Relaxed structures: Ca4CI4

Hydrostatic pressure was applied to Ca4CI4. The atoms and the lattice relaxed at each pressure.

Ca4CI4 (I4/mmm), unstable to distortion according to a learned potential, relaxed in PBE+D3(BJ) (VASP):
{"group": "I4/mmm", "cell": {"a": 5.341, "c": 17.953}, "sites": [["C", "2b", 0, 0, 0.5], ["Ca", "4c", 0, 0.5, 0], ["Ca", "4e", 0, 0, 0.3575], ["I", "4d", 0, 0.5, 0.25], ["I", "4e", 0, 0, 0.1036]]}

Ca4CI4 (I4/mmm), unstable to distortion according to a learned potential, relaxed in r2SCAN+D3(BJ) (VASP):
{"group": "I4/mmm", "cell": {"a": 5.377, "c": 18.155}, "sites": [["C", "2b", 0, 0, 0.5], ["Ca", "4c", 0, 0.5, 0], ["Ca", "4e", 0, 0, 0.3575], ["I", "4d", 0, 0.5, 0.25], ["I", "4e", 0, 0, 0.1026]]}

Ca4CI4 (I4/mmm), unstable to distortion according to a learned potential, relaxed in PBE (SIESTA):
{"group": "I4/mmm", "cell": {"a": 5.448, "c": 18.251}, "sites": [["C", "2b", 0, 0, 0.5], ["Ca", "4c", 0, 0.5, 0], ["Ca", "4e", 0, 0, 0.3581], ["I", "4d", 0, 0.5, 0.25], ["I", "4e", 0, 0, 0.1031]]}

Ca4CI4 (I4/mmm), at 1.5 GPa, relaxed in r2SCAN (VASP):
{"group": "I4/mmm", "cell": {"a": 5.351, "c": 18.053}, "sites": [["C", "2b", 0, 0, 0.5], ["Ca", "4c", 0, 0.5, 0], ["Ca", "4e", 0, 0, 0.3573], ["I", "4d", 0, 0.5, 0.25], ["I", "4e", 0, 0, 0.1029]]}

Ca4CI4 (I4/mmm), at 1.5 GPa, relaxed in PBEsol (ABINIT):
{"group": "I4/mmm", "cell": {"a": 5.263, "c": 17.738}, "sites": [["C", "2b", 0, 0, 0.5], ["Ca", "4c", 0, 0.5, 0], ["Ca", "4e", 0, 0, 0.3573], ["I", "4d", 0, 0.5, 0.25], ["I", "4e", 0, 0, 0.1041]]}

Ca4CI4 (I4/mmm), at 1.5 GPa, relaxed in PBE (SIESTA):
{"group": "I4/mmm", "cell": {"a": 5.371, "c": 18.029}, "sites": [["C", "2b", 0, 0, 0.5], ["Ca", "4c", 0, 0.5, 0], ["Ca", "4e", 0, 0, 0.3578], ["I", "4d", 0, 0.5, 0.25], ["I", "4e", 0, 0, 0.1038]]}

Ca4CI4 (I4/mmm), at 3 GPa, relaxed in r2SCAN (VASP):
{"group": "I4/mmm", "cell": {"a": 5.291, "c": 17.871}, "sites": [["C", "2b", 0, 0, 0.5], ["Ca", "4c", 0, 0.5, 0], ["Ca", "4e", 0, 0, 0.357], ["I", "4d", 0, 0.5, 0.25], ["I", "4e", 0, 0, 0.1035]]}

Ca4CI4 (I4/mmm), at 3 GPa, relaxed in PBEsol (ABINIT):
{"group": "I4/mmm", "cell": {"a": 5.205, "c": 17.567}, "sites": [["C", "2b", 0, 0, 0.5], ["Ca", "4c", 0, 0.5, 0], ["Ca", "4e", 0, 0, 0.3571], ["I", "4d", 0, 0.5, 0.25], ["I", "4e", 0, 0, 0.1047]]}

Ca4CI4 (I4/mmm), at 3 GPa, relaxed in PBE (SIESTA):
{"group": "I4/mmm", "cell": {"a": 5.306, "c": 17.842}, "sites": [["C", "2b", 0, 0, 0.5], ["Ca", "4c", 0, 0.5, 0], ["Ca", "4e", 0, 0, 0.3576], ["I", "4d", 0, 0.5, 0.25], ["I", "4e", 0, 0, 0.1044]]}

Ca4CI4 (I4/mmm), at 4.5 GPa, relaxed in r2SCAN (VASP):
{"group": "I4/mmm", "cell": {"a": 5.237, "c": 17.717}, "sites": [["C", "2b", 0, 0, 0.5], ["Ca", "4c", 0, 0.5, 0], ["Ca", "4e", 0, 0, 0.3569], ["I", "4d", 0, 0.5, 0.25], ["I", "4e", 0, 0, 0.1039]]}

Ca4CI4 (I4/mmm), at 4.5 GPa, relaxed in PBEsol (ABINIT):
{"group": "I4/mmm", "cell": {"a": 5.155, "c": 17.418}, "sites": [["C", "2b", 0, 0, 0.5], ["Ca", "4c", 0, 0.5, 0], ["Ca", "4e", 0, 0, 0.3569], ["I", "4d", 0, 0.5, 0.25], ["I", "4e", 0, 0, 0.1051]]}

Ca4CI4 (I4/mmm), at 4.5 GPa, relaxed in PBE+D3(BJ) (VASP):
{"group": "I4/mmm", "cell": {"a": 5.163, "c": 17.442}, "sites": [["C", "2b", 0, 0, 0.5], ["Ca", "4c", 0, 0.5, 0], ["Ca", "4e", 0, 0, 0.357], ["I", "4d", 0, 0.5, 0.25], ["I", "4e", 0, 0, 0.1051]]}

Ca4CI4 (I4/mmm), at 4.5 GPa, relaxed in r2SCAN+D3(BJ) (VASP):
{"group": "I4/mmm", "cell": {"a": 5.206, "c": 17.613}, "sites": [["C", "2b", 0, 0, 0.5], ["Ca", "4c", 0, 0.5, 0], ["Ca", "4e", 0, 0, 0.3568], ["I", "4d", 0, 0.5, 0.25], ["I", "4e", 0, 0, 0.1041]]}

Ca4CI4 (I4/mmm), at 4.5 GPa, relaxed in PBE (SIESTA):
{"group": "I4/mmm", "cell": {"a": 5.249, "c": 17.686}, "sites": [["C", "2b", 0, 0, 0.5], ["Ca", "4c", 0, 0.5, 0], ["Ca", "4e", 0, 0, 0.3575], ["I", "4d", 0, 0.5, 0.25], ["I", "4e", 0, 0, 0.1049]]}
